Relaxed structures: amorphous Si75P10B9Y6 oxide

A learned potential made each cell by melting and quenching, and DFT then relaxed it at 0 K.

A cell of the glass, with its volume free (B3O65P3Si25Y2), relaxed in r2SCAN+rVV10:
98
Lattice="10.9616 0 0 0 10.9616 0 0 0 10.9616" pbc="T T T"
O 6.696 2.797 0.022
O 0.733 3.141 0.153
Si 4.272 8.412 0.292
O 1.198 8.915 0.251
Si 10.1 6.111 0.526
O 0.779 6.27 0.48
O 9.501 7.663 0.463
O 9.252 2.814 0.613
B 7.855 0.03 0.89
O 4.581 4.015 0.896
O 3.169 7.407 0.991
Si 1.546 7.518 1.126
O 7.77 9.647 1.136
Si 7.783 2.512 1.166
Si 9.096 8.802 1.536
O 4.847 9.379 1.455
Si 1.274 2.599 1.594
O 2.879 2.568 1.677
B 4.142 3.03 1.75
O 7.664 1.012 1.821
O 0.812 1.055 1.809
O 9.44 5.456 1.804
O 10.164 9.959 1.911
O 7.464 3.487 2.475
O 0.792 7.734 2.513
O 5.02 2.502 2.698
O 0.712 3.532 2.823
Si 0.158 10.937 2.804
O 6.29 7.719 2.923
O 8.727 8.016 2.919
Si 5.307 9.078 2.973
Si 6.108 3.456 3.445
O 2.712 5.209 3.447
O 5.438 4.934 3.516
Y 9.247 4.647 3.648
O 1.197 9.98 3.628
O 6.154 10.289 3.651
P 7.564 7.547 3.802
O 10.29 0.828 3.911
O 4.077 8.672 3.886
Si 1.266 4.629 3.973
Si 0.811 8.396 3.993
O 0.037 5.608 4.164
O 7.805 6.165 4.289
Si 4.066 5.125 4.375
O 1.941 7.613 4.78
O 6.827 3.054 4.858
O 10.421 8.422 4.864
O 7.388 8.518 4.981
O 3.961 3.66 5.094
Si 6.938 10.114 5.079
O 8.21 0.121 5.227
Si 3.459 7.929 5.218
O 4.181 6.447 5.306
Si 9.773 0.546 5.424
O 1.446 3.885 5.389
Si 2.728 3.214 6.118
O 2.454 1.668 6.25
B 10.338 8.899 6.223
O 10.609 10.379 6.225
O 9.992 1.941 6.252
O 5.963 10.232 6.323
Si 6.62 3.069 6.501
O 3.43 8.899 6.452
O 5.782 4.377 6.897
O 9.098 8.498 6.857
O 5.921 1.731 7.003
Y 2.219 10.629 6.97
O 0.557 8.439 7.051
O 8.06 3.256 7.24
O 3.174 4.087 7.446
Si 5.479 0.251 7.552
O 0.973 5.923 7.575
Si 9.256 2.253 7.683
O 3.984 0.175 7.982
Si 4.601 4.579 7.996
P 0.603 7.242 8.034
O 8.708 0.796 8.102
Si 8.783 8.041 8.363
O 4.873 6.123 8.496
O 7.446 7.136 8.663
O 10.199 7.308 8.829
O 6.406 10.77 8.822
O 10.101 2.823 8.939
O 1.719 7.797 9.084
O 1.36 10.32 9.087
Si 7.964 10.815 9.161
O 4.903 3.62 9.277
O 8.631 9.363 9.267
Si 6.101 6.632 9.452
P 1.88 9.17 9.846
O 3.394 9.282 10.161
O 9.874 5.03 10.28
Si 10.241 3.457 10.435
O 6.462 5.379 10.442
O 5.491 7.773 10.44
O 8.175 0.506 10.619
Si 5.653 3.98 10.646

A cell of the glass, with its volume free (B3O65P3Si25Y2), relaxed in r2SCAN+rVV10:
98
Lattice="11.0717 0 0 0 11.0717 0 0 0 11.0717" pbc="T T T"
P 8.323 7.874 0.113
B 1.982 4.202 0.409
O 4.911 6.385 0.44
O 10.242 1.393 0.564
O 3.316 4.469 0.589
O 2.226 10.774 0.642
O 7.031 8.447 0.658
Si 1.213 9.504 0.716
O 9.352 7.501 1.207
O 10.825 9.976 1.218
O 1.352 3.63 1.477
O 6.668 1.474 1.553
O 1.849 8.334 1.641
O 4.454 8.857 1.64
Si 10.226 0.313 1.799
Si 6.02 8.7 1.956
O 10.698 5.332 2.261
O 8.775 0.12 2.425
Si 9.671 6.524 2.541
Si 7.199 0.455 2.633
Si 3.173 8.516 2.562
O 6.504 10.066 2.59
Si 0.766 4.301 2.832
O 8.289 5.819 2.926
O 6.291 7.465 2.927
O 0.132 0.753 2.97
O 3.52 7.181 3.395
O 2.769 9.75 3.53
O 5.979 4.868 3.648
O 1.833 5.213 3.599
Si 6.896 6.18 3.654
O 10.227 7.538 3.667
O 0.294 3.157 3.873
O 6.882 1.014 4.133
Si 0.526 1.588 4.292
O 2.118 1.207 4.444
Si 2.83 6.148 4.431
O 4.782 2.677 4.452
Si 2.886 10.883 4.672
O 4.451 0.105 4.841
Si 5.518 1.298 4.939
Si 5.162 4.193 4.875
O 3.901 5.175 5.168
O 7.154 6.586 5.198
Si 10.256 7.763 5.274
O 1.986 7.074 5.458
O 6.215 9.154 5.494
O 10.847 1.102 5.623
O 8.84 8.418 5.738
O 0.294 8.826 5.772
O 10.495 6.333 5.99
Si 7.307 7.993 5.982
O 2.265 10.154 6.01
O 6.098 4.033 6.205
Si 2.162 8.485 6.284
O 5.89 1.445 6.513
O 3.841 8.239 6.488
Si 5.278 8.838 6.819
Y 10.869 10.607 7.028
Si 6.419 2.793 7.205
O 10.023 4.075 7.176
Si 10.29 5.645 7.418
O 6.489 7.861 7.429
O 7.98 2.567 7.555
O 1.623 8.463 7.85
O 8.946 10.088 7.797
O 5.01 10.069 7.882
O 8.949 6.336 8.071
Si 9.243 3.215 8.301
O 0.445 5.763 8.455
O 5.652 2.977 8.638
O 6.559 5.202 8.693
O 10.24 2.163 8.948
B 5.598 4.296 9.241
Si 8.012 5.594 9.172
O 3.114 11.004 9.21
Si 2.168 8.12 9.332
P 4.344 10.052 9.28
O 4.288 4.962 9.364
Si 8.89 10.373 9.364
O 8.786 4.2 9.529
B 1.312 5.58 9.495
O 3.732 8.635 9.499
O 10.524 10.847 9.547
O 2.218 6.571 9.74
O 7.896 0.352 9.985
Si 10.841 1.273 10.144
O 1.351 1.562 10.111
O 8.919 8.873 10.215
O 1.259 4.511 10.345
O 1.131 8.862 10.304
O 5.305 10.45 10.327
O 7.992 6.554 10.494
Si 2.7 0.816 10.613
Y 6.062 1.554 10.659
O 5.747 4.054 10.792
P 4.536 5.105 10.919
O 3.906 1.725 10.996

A cell of the glass, with its volume free (B3O65P3Si25Y2), relaxed in r2SCAN+rVV10:
98
Lattice="11.3523 0 0 0 11.3523 0 0 0 11.3523" pbc="T T T"
O 0.644 8.237 0.199
O 3.792 8.286 0.206
Si 6.791 1.433 0.466
O 8.629 6.954 0.504
Si 10.983 4.117 0.572
B 4.569 4.97 1.122
O 6.704 9.067 1.059
O 9.99 0.805 1.251
O 6.448 2.75 1.325
O 10.533 5.585 1.27
O 6.87 0.202 1.609
P 9.109 6.055 1.573
O 10.926 3.079 1.72
O 8.288 4.748 1.659
Si 0.826 8.729 1.737
Si 3.755 8.906 1.66
O 4.669 10.291 1.707
O 3.606 4.273 1.794
O 5.771 5.213 1.756
P 6.218 10.174 1.92
O 2.282 9.363 2.014
Si 6.851 4.102 2.148
O 11.215 9.943 2.053
Si 10.42 1.636 2.601
O 4.249 7.72 2.627
O 8.727 9.436 2.595
O 0.563 7.515 2.764
O 9.046 6.776 2.948
O 1.692 5.29 3.237
Si 10.109 10.176 3.198
O 0.601 1.698 3.302
O 9.073 2.386 3.271
Si 3.082 4.462 3.319
O 6.27 9.926 3.441
O 10.063 0.283 3.728
O 7.038 3.861 3.728
Si 8.89 8.231 3.7
O 2.797 3.054 4.048
Si 1.177 6.642 3.969
O 4.134 5.472 4.096
Si 4.002 7.093 4.114
Si 8.494 3.399 4.339
O 9.543 4.649 4.403
O 10.209 8.933 4.356
Si 1.357 2.386 4.504
O 2.479 7.422 4.593
O 7.657 8.147 4.738
Si 6.276 8.98 4.799
O 5.111 7.878 4.977
O 0.138 6.209 5.137
O 0.511 3.574 5.213
Si 10.802 4.757 5.422
O 1.613 1.274 5.647
O 8.291 2.969 5.902
O 6.104 10.093 5.944
O 3.867 0.322 6.469
Si 2.281 0.465 6.825
O 10.164 4.568 6.905
Si 4.936 10.561 6.965
O 1.692 10.308 7.057
Si 8.737 3.835 7.21
O 4.054 9.208 7.25
O 7.683 5.013 7.552
O 1.758 7.691 7.713
Si 2.508 9.132 7.811
O 5.697 11.278 8.201
O 2.052 1.218 8.272
O 10.855 1.002 8.51
O 8.782 2.885 8.537
B 0.821 7.2 8.604
O 0.76 3.207 8.813
O 5.392 5.06 8.758
O 0.616 5.868 8.814
Si 6.953 5.48 8.925
P 0.751 1.646 9.061
O 2.873 4.739 9.246
O 7.203 7.008 9.28
O 4.072 7.185 9.317
O 0.035 8.102 9.266
O 2.797 9.459 9.401
Si 1.297 4.579 9.518
Si 4.171 5.596 9.641
Si 6.178 10.959 9.697
O 7.746 10.685 9.949
Si 4.053 8.629 10.028
O 5.454 9.488 9.988
Si 8.543 3.297 10.086
O 7.458 4.475 10.152
O 0.81 1.303 10.529
B 11.134 8.568 10.526
Y 10.009 0.27 10.614
Y 7.887 8.525 10.582
O 5.737 0.817 10.734
O 9.93 3.767 10.724
O 10.041 9.372 10.681
O 8.09 1.913 10.9
O 0.986 4.501 11.111
O 4.414 5.421 11.22

A cell of the glass, with its volume free (B2O66P4Si25Y2), relaxed in r2SCAN+rVV10:
99
Lattice="11.2571 0 0 0 11.2571 0 0 0 11.2571" pbc="T T T"
O 3.144 10.406 0.122
O 9.914 4.684 0.356
Si 10.785 0.617 0.606
O 0.654 10.6 0.594
Si 4.448 9.708 0.78
O 4.276 8.095 0.904
O 11.201 6.9 0.971
O 6.024 3.061 1.091
Si 8.031 7.525 1.077
O 8.931 8.85 1.139
O 1.383 4.266 1.153
O 5.614 5.631 1.268
O 9.46 0.059 1.369
Si 10.181 5.741 1.541
O 0.178 1.648 1.67
Si 5.203 7.111 1.804
O 6.633 7.857 1.86
O 8.769 6.388 1.974
Si 5.523 4.216 2.06
Si 9.265 9.978 2.237
O 4.626 10.442 2.197
O 2.419 0.653 2.569
O 3.984 4.161 2.555
Si 1.028 4.362 2.713
O 10.789 4.971 2.825
Si 1.074 1.457 2.989
O 10.64 9.698 3.097
O 4.35 6.775 3.162
Si 3.464 10.879 3.253
O 8.092 10.029 3.366
O 1.273 2.979 3.489
O 1.986 5.451 3.454
O 6.282 4.245 3.602
Si 3.565 5.405 3.554
O 2.778 9.491 3.744
O 0.389 0.636 4.203
O 4.133 0.46 4.44
Si 11.03 10.43 4.51
P 5.573 4.063 4.99
O 4.262 4.896 4.98
O 8.941 8.171 5.035
Si 8.327 9.781 4.966
O 5.337 2.584 5.201
O 2.031 7.251 5.199
Si 2.284 8.883 5.199
O 0.792 9.536 5.376
O 9.662 10.634 5.369
O 10.745 6.47 5.511
Si 4.088 1.532 5.632
O 2.815 2.513 5.701
O 7.051 9.958 5.848
P 9.43 7.096 5.998
O 8.372 5.996 6.062
O 6.406 4.542 6.161
Si 1.053 6.402 6.181
O 3.349 9.217 6.306
O 1.482 4.856 6.351
O 5.944 7.167 6.391
Si 6.886 6.005 6.834
O 4.412 0.658 6.912
Si 2.027 3.364 6.901
Y 5.364 9.19 6.9
O 9.575 7.634 7.422
O 0.929 2.411 7.518
O 0.875 7.298 7.521
O 3.286 3.777 7.901
O 6.252 1.431 8.122
O 10.887 9.775 8.085
B 4.94 0.871 8.245
O 8.959 1.32 8.172
Si 10.952 8.225 8.214
Y 11.041 0.724 8.388
O 7.121 5.867 8.414
O 5.073 10.67 8.771
Si 7.612 1.179 8.956
O 6.31 8.642 9.013
O 4.011 1.505 9.124
Si 3.799 3.08 9.28
O 9.414 5.186 9.355
O 1.581 10.806 9.51
P 6.193 9.999 9.616
O 7.467 10.844 9.554
O 10.884 7.603 9.724
O 5.204 3.672 9.832
Si 7.938 5.749 9.806
O 0.197 4.099 9.94
O 7.386 2.053 10.331
B 10.242 4.616 10.277
O 10.59 1.177 10.426
O 2.706 3.449 10.412
O 1.76 6.043 10.54
Si 6.469 3.289 10.761
Si 1.529 4.437 10.818
O 7.335 4.625 10.758
O 7.941 7.07 10.771
Si 0.731 7.265 10.849
P 1.714 10.154 10.817
O 1.672 8.596 10.904
O 5.758 10.014 11.115

A cell of the glass, with its volume free (B4O69P4Si25Y2), relaxed in r2SCAN+rVV10:
104
Lattice="11.6057 0 0 0 11.6057 0 0 0 11.6057" pbc="T T T"
Si 7.889 1.733 0.398
O 7.288 4.793 0.445
O 1.119 5.306 0.535
O 10.855 9.77 0.554
P 6.684 10.84 0.595
O 8.048 0.107 0.676
P 2.443 1.007 0.725
O 9.774 5.353 0.67
O 9.104 2.74 0.866
O 7.086 9.343 0.964
O 6.574 2.235 1.137
Si 8.661 4.271 1.179
O 2.703 7.259 1.338
O 0.036 7.511 1.493
Si 1.285 6.526 1.645
O 1.57 11.564 1.552
O 3.355 1.656 1.764
O 5.852 11.231 1.83
O 5.157 8.231 1.9
Si 11.017 8.953 1.927
B 6.375 8.825 2.053
Si 3.642 8.087 2.399
O 3.047 9.575 2.559
Y 5.297 1.563 2.654
O 9.614 8.718 2.673
O 8.422 4.351 2.773
Si 1.785 10.557 2.785
O 0.425 9.691 2.943
O 1.256 5.945 3.144
O 6.987 8.855 3.273
O 6.616 6.166 3.538
Si 7.155 4.609 3.715
O 6.049 3.471 3.844
O 3.448 7.244 3.794
Si 8.513 8.89 3.817
O 2.069 11.348 4.171
Si 2.293 6.235 4.357
O 8.75 10.254 4.641
O 5.8 1.041 4.844
O 2.91 4.83 4.8
O 8.568 7.598 4.825
Si 7.335 6.578 4.968
O 7.699 4.982 5.281
O 4.208 10.648 5.61
Si 2.61 10.736 5.565
O 0.849 3.351 5.665
O 1.591 6.799 5.721
O 2.143 9.207 5.698
O 3.542 2.603 5.767
Si 2.44 3.742 5.9
Y 5.602 3.021 5.983
Si 5.453 11.571 5.981
O 8.481 0.876 6.059
O 6.328 7.221 6.072
Si 8.279 10.86 6.056
O 11.512 0.959 6.32
O 6.7 10.597 6.328
O 3.955 7.387 6.616
Si 2.376 7.91 6.613
Si 11.512 2.538 6.7
O 5.114 5.116 6.689
O 9.934 2.938 6.827
O 1.999 11.564 6.806
P 5.213 6.584 6.947
B 0.653 0.056 7.043
O 9.167 10.197 7.232
O 5.04 0.932 7.259
Si 8.886 1.799 7.331
O 2.428 4.305 7.466
O 7.467 2.493 7.841
O 0.048 10.875 7.961
O 1.995 8.198 8.117
O 0.538 2.661 8.199
O 5.674 6.89 8.37
Si 10.075 10.899 8.386
O 9.528 0.837 8.472
Si 1.964 3.277 8.644
Si 4.294 1.084 8.726
O 3.057 2.124 8.779
O 3.818 11.233 9.182
Si 6.83 2.621 9.387
O 5.446 1.851 9.537
O 6.494 4.19 9.572
B 5.067 7.068 9.657
O 9.991 10.079 9.748
O 3.917 7.684 9.769
Si 2.256 8.233 9.753
O 1.704 4.147 10.015
O 8.494 5.782 9.992
O 11.217 5.513 10.134
O 0.631 8.608 10.145
O 1.913 6.571 10.177
O 7.9 2.02 10.393
B 3.334 10.812 10.406
O 2.749 9.615 10.535
P 1.085 5.409 10.598
Si 7.009 5.365 10.559
O 5.866 6.516 10.641
Si 10.824 9.062 10.695
Si 9.826 6.131 10.846
O 9.915 7.715 10.892
O 6.102 10.935 10.859
O 3.402 0.093 11.471
O 1.587 1.854 11.503

A cell of the glass, with its volume free (B3O65P3Si25Y2), relaxed in r2SCAN+rVV10:
98
Lattice="11.3251 0 0 0 11.3251 0 0 0 11.3251" pbc="T T T"
Si 2.602 9.344 0.235
O 4.637 2.225 0.252
O 1.261 8.435 0.431
O 2.211 10.889 0.439
O 8.796 4.057 0.534
P 3.357 2.787 0.744
Si 1.454 6.843 0.77
O 9.263 7.605 0.784
B 2.925 0.399 1.286
O 2.369 1.728 1.295
O 3.742 8.89 1.25
Y 6.084 0.608 1.453
O 11.311 6.367 1.462
O 4.036 0.154 1.928
O 7.175 2.523 1.946
O 3.598 3.811 1.898
Si 7.914 3.906 1.892
O 7.041 5.291 1.895
O 2.503 6.59 1.95
O 4.925 6.914 1.934
P 10.188 7.288 1.932
Si 3.541 7.813 2.471
O 10.688 8.605 2.465
Si 5.971 6.093 2.785
O 9.365 6.548 2.97
O 2.006 8.74 3.095
O 8.966 4.205 3.215
O 6.624 10.969 3.289
Si 4.097 3.865 3.446
O 0.242 10.802 3.387
Si 0.566 9.194 3.473
O 5.217 4.968 3.705
B 9.441 5.349 3.687
O 6.618 7.072 3.943
O 4.731 2.466 3.955
O 4.129 8.038 4.007
O 2.808 4.317 4.319
O 9.748 1.337 4.427
Si 11.137 0.521 4.545
O 0.977 1.616 4.829
Si 5.51 7.896 4.822
O 7.325 2.296 4.938
O 10.04 5.585 4.918
O 0.003 8.59 4.905
Si 6.52 10.762 4.853
Si 5.72 2.091 5.192
O 6.104 9.282 5.351
O 5.48 0.538 5.545
Si 8.508 1.311 5.482
O 7.953 11.125 5.602
Si 2.324 4.261 5.833
O 0.692 4.421 5.766
O 11.027 10.949 5.901
P 10.772 5.208 6.214
O 5.158 7.015 6.154
O 2.534 0.142 6.317
Si 1.688 1.526 6.284
Si 11.184 9.391 6.293
O 5.372 3.138 6.399
O 2.64 2.822 6.462
O 2.927 5.515 6.721
O 8.942 1.857 6.98
O 9.834 4.277 6.96
O 11.179 6.378 7.048
O 1.266 9.18 7.127
Si 4.386 6.151 7.22
B 6.024 3.97 7.252
O 9.959 9.104 7.294
O 0.59 1.542 7.48
Si 2.396 10.334 7.456
O 7.33 3.871 7.605
O 3.787 9.57 7.612
Si 8.808 3.267 7.748
O 5.31 4.999 7.825
O 3.829 7.102 8.449
Y 1.495 6.334 8.635
O 1.316 4.24 8.748
Si 9.712 9.73 8.783
O 1.919 11.084 8.813
Si 0.6 0.712 8.888
Si 4.194 8.686 8.899
O 8.164 10.076 9.045
O 10.643 11.043 9.05
O 5.703 9.003 9.191
O 9.241 3.34 9.3
O 10.133 8.452 9.756
O 0.785 1.838 10.011
Si 1.136 3.431 10.125
O 9.484 5.892 10.079
O 3.124 8.955 10.057
Si 7.016 9.442 10.055
O 7.604 7.906 10.306
Si 9.107 7.414 10.481
Si 9.658 4.316 10.555
O 1.625 6.151 10.687
O 11.192 4.028 10.944
O 2.539 3.56 11.003
O 6.702 10.424 11.25
